Relaxed structures: P42/mnm SnO2(100) on Fm-3m SnTe(100)

4 cells of SnO2(100) on 3 of SnTe(100), with [001] along [001]; the film is strained by +0.0% and −1.1% in the plane and +0.5% along its normal. The learned potential PET-MAD placed the film on the substrate, for up to three pairs of terminations. DFT then relaxed up to 6 Å on each side of the interface, with the rest of the substrate held and the rest of the film rigid, and the same atoms of each slab alone.

The interface (64 O, 53 Sn and 21 Te atoms), relaxed in r2SCAN+rVV10:
138
Lattice="4.4811 4.4811 0 -8.9622 4.4811 0 0 0 53.76" pbc="T T F"
Te -2.251 2.232 6.583
Te 2.231 2.232 6.583
Te -2.251 6.714 6.583
Sn 0 0.02 6.687
Sn -4.481 4.501 6.687
Sn 0 4.501 6.687
Sn -2.249 2.244 9.605
Sn 2.232 2.244 9.605
Sn -2.249 6.725 9.605
Te -4.497 4.472 9.67
Te -0.016 4.472 9.67
Te 4.465 4.472 9.67
Sn 0 0 12.904
Te -2.24 2.24 12.904
Te 2.24 2.24 12.904
Sn -4.481 4.481 12.904
Sn 0 4.481 12.904
Te -2.24 6.722 12.904
Te 0 0 16.073
Sn -2.24 2.24 16.073
Sn 2.24 2.24 16.073
Te -4.481 4.481 16.073
Te 0 4.481 16.073
Sn -2.24 6.722 16.073
Sn 0 0 19.241
Te -2.24 2.24 19.241
Te 2.24 2.24 19.241
Sn -4.481 4.481 19.241
Sn 0 4.481 19.241
Te -2.24 6.722 19.241
Te -0.014 0.047 22.351
Te -4.475 4.513 22.37
Sn -2.274 2.22 22.526
Te -0.021 4.478 22.478
Sn -6.644 6.707 22.488
Sn -2.233 6.811 22.606
Te -6.814 6.606 25.373
Sn -0.061 4.209 25.537
Te -2.272 2.158 25.565
Te -2.305 6.634 25.576
Sn -4.731 8.555 25.909
Sn -4.569 3.873 26.448
O -5.118 8.069 28.112
O -1.941 4.734 28.237
O -4.268 2.665 28.299
O -7.522 5.853 28.257
Sn -2.563 3.188 29.348
Sn -0.38 5.436 29.292
Sn -5.93 6.541 29.267
Sn -8.133 4.301 29.363
O 1.546 5.768 30.073
O -0.677 3.541 30.158
O -6.252 4.656 30.165
O -4.059 6.906 30.154
O -0.2 0.8 30.782
O 2.065 3.054 30.751
O -3.533 4.155 30.824
O -1.312 6.399 30.8
Sn 0.267 2.598 31.711
Sn -5.337 3.714 31.734
Sn 2.491 4.84 31.707
Sn -3.107 5.961 31.733
O -1.538 2.15 32.608
O 0.712 4.39 32.616
O -4.887 5.502 32.641
O -2.652 7.751 32.628
O 1.29 1.569 33.15
O -4.313 2.685 33.164
O 3.526 3.81 33.153
O -2.073 4.933 33.167
Sn -2.548 3.164 34.109
Sn -8.15 4.284 34.109
Sn -0.308 5.404 34.109
Sn -5.909 6.525 34.109
O -0.803 3.664 35.08
O -6.405 4.784 35.08
O 1.437 5.904 35.08
O -4.164 7.025 35.08
O -0.243 0.864 35.527
O 1.998 3.104 35.527
O -3.604 4.225 35.527
O -1.363 6.465 35.527
Sn 0.252 2.603 36.498
Sn -5.349 3.724 36.498
Sn 2.493 4.844 36.498
Sn -3.109 5.964 36.498
O -1.493 2.106 37.466
O 0.747 4.346 37.466
O -4.854 5.466 37.466
O -2.614 7.707 37.466
O 1.306 1.546 37.917
O -4.295 2.666 37.917
O 3.547 3.786 37.917
O -2.054 4.907 37.917
Sn -2.548 3.164 38.885
Sn -8.15 4.284 38.885
Sn -0.308 5.404 38.885
Sn -5.909 6.525 38.885
O -0.803 3.664 39.856
O -6.405 4.784 39.856
O 1.437 5.904 39.856
O -4.164 7.025 39.856
O -0.243 0.864 40.303
O 1.998 3.104 40.303
O -3.604 4.225 40.303
O -1.363 6.465 40.303
Sn 0.252 2.603 41.274
Sn -5.349 3.724 41.274
Sn 2.493 4.844 41.274
Sn -3.109 5.964 41.274
O -1.512 2.129 42.21
O 0.729 4.37 42.21
O -4.873 5.49 42.21
O -2.632 7.73 42.21
O 1.282 1.574 42.732
O -4.319 2.695 42.732
O 3.523 3.815 42.732
O -2.079 4.935 42.732
Sn -2.542 3.157 43.661
Sn -8.143 4.278 43.661
Sn -0.302 5.398 43.661
Sn -5.903 6.518 43.661
O -0.741 3.597 44.56
O -6.342 4.718 44.56
O 1.5 5.838 44.56
O -4.101 6.958 44.56
O -0.126 0.745 45.202
O 2.115 2.986 45.202
O -3.486 4.106 45.202
O -1.246 6.346 45.202
Sn 0.219 2.641 46.074
Sn -5.383 3.761 46.074
Sn 2.459 4.882 46.074
Sn -3.142 6.002 46.074
O -1.32 1.941 47.122
O 0.92 4.182 47.122
O -4.681 5.302 47.122
O -2.44 7.542 47.122

The strained slab of P42/mnm SnO2(100) alone (64 O and 32 Sn atoms), relaxed in r2SCAN+rVV10:
96
Lattice="4.4811 4.4811 0 -8.9622 4.4811 0 0 0 32" pbc="T T F"
O -4.16 2.538 6.581
O -1.919 4.778 6.581
O -7.521 5.899 6.581
O -5.28 8.139 6.581
Sn -2.612 3.23 7.623
Sn -8.213 4.35 7.623
Sn -0.371 5.47 7.623
Sn -5.972 6.591 7.623
O -0.709 3.568 8.49
O -6.311 4.688 8.49
O 1.531 5.809 8.49
O -4.07 6.929 8.49
O -0.203 0.82 9.136
O 2.037 3.061 9.136
O -3.564 4.181 9.136
O -1.323 6.421 9.136
Sn 0.233 2.625 10.034
Sn -5.369 3.745 10.034
Sn 2.473 4.866 10.034
Sn -3.128 5.986 10.034
O -1.544 2.161 10.963
O 0.697 4.401 10.963
O -4.905 5.522 10.963
O -2.664 7.762 10.963
O 1.261 1.596 11.482
O -4.34 2.716 11.482
O 3.501 3.836 11.482
O -2.1 4.956 11.482
Sn -2.574 3.189 12.417
Sn -8.175 4.31 12.417
Sn -0.334 5.43 12.417
Sn -5.935 6.55 12.417
O -0.829 3.689 13.389
O -6.43 4.81 13.389
O 1.411 5.93 13.389
O -4.19 7.05 13.389
O -0.269 0.889 13.835
O 1.972 3.13 13.835
O -3.629 4.25 13.835
O -1.389 6.491 13.835
Sn 0.226 2.629 14.806
Sn -5.375 3.749 14.806
Sn 2.467 4.869 14.806
Sn -3.134 5.99 14.806
O -1.519 2.131 15.775
O 0.721 4.372 15.775
O -4.88 5.492 15.775
O -2.639 7.732 15.775
O 1.281 1.571 16.226
O -4.321 2.692 16.226
O 3.521 3.812 16.226
O -2.08 4.932 16.226
Sn -2.574 3.189 17.194
Sn -8.175 4.31 17.194
Sn -0.334 5.43 17.194
Sn -5.935 6.55 17.194
O -0.829 3.689 18.165
O -6.43 4.81 18.165
O 1.411 5.93 18.165
O -4.19 7.05 18.165
O -0.269 0.889 18.611
O 1.972 3.13 18.611
O -3.629 4.25 18.611
O -1.389 6.491 18.611
Sn 0.226 2.629 19.582
Sn -5.375 3.749 19.582
Sn 2.467 4.869 19.582
Sn -3.134 5.99 19.582
O -1.538 2.155 20.518
O 0.703 4.395 20.518
O -4.899 5.515 20.518
O -2.658 7.756 20.518
O 1.256 1.6 21.04
O -4.345 2.72 21.04
O 3.497 3.84 21.04
O -2.104 4.961 21.04
Sn -2.568 3.183 21.969
Sn -8.169 4.303 21.969
Sn -0.327 5.423 21.969
Sn -5.929 6.544 21.969
O -0.766 3.623 22.869
O -6.368 4.743 22.869
O 1.474 5.864 22.869
O -4.127 6.984 22.869
O -0.151 0.771 23.51
O 2.089 3.011 23.51
O -3.512 4.131 23.51
O -1.271 6.372 23.51
Sn 0.193 2.667 24.382
Sn -5.408 3.787 24.382
Sn 2.433 4.907 24.382
Sn -3.168 6.027 24.382
O -1.346 1.967 25.43
O 0.894 4.207 25.43
O -4.707 5.327 25.43
O -2.466 7.568 25.43
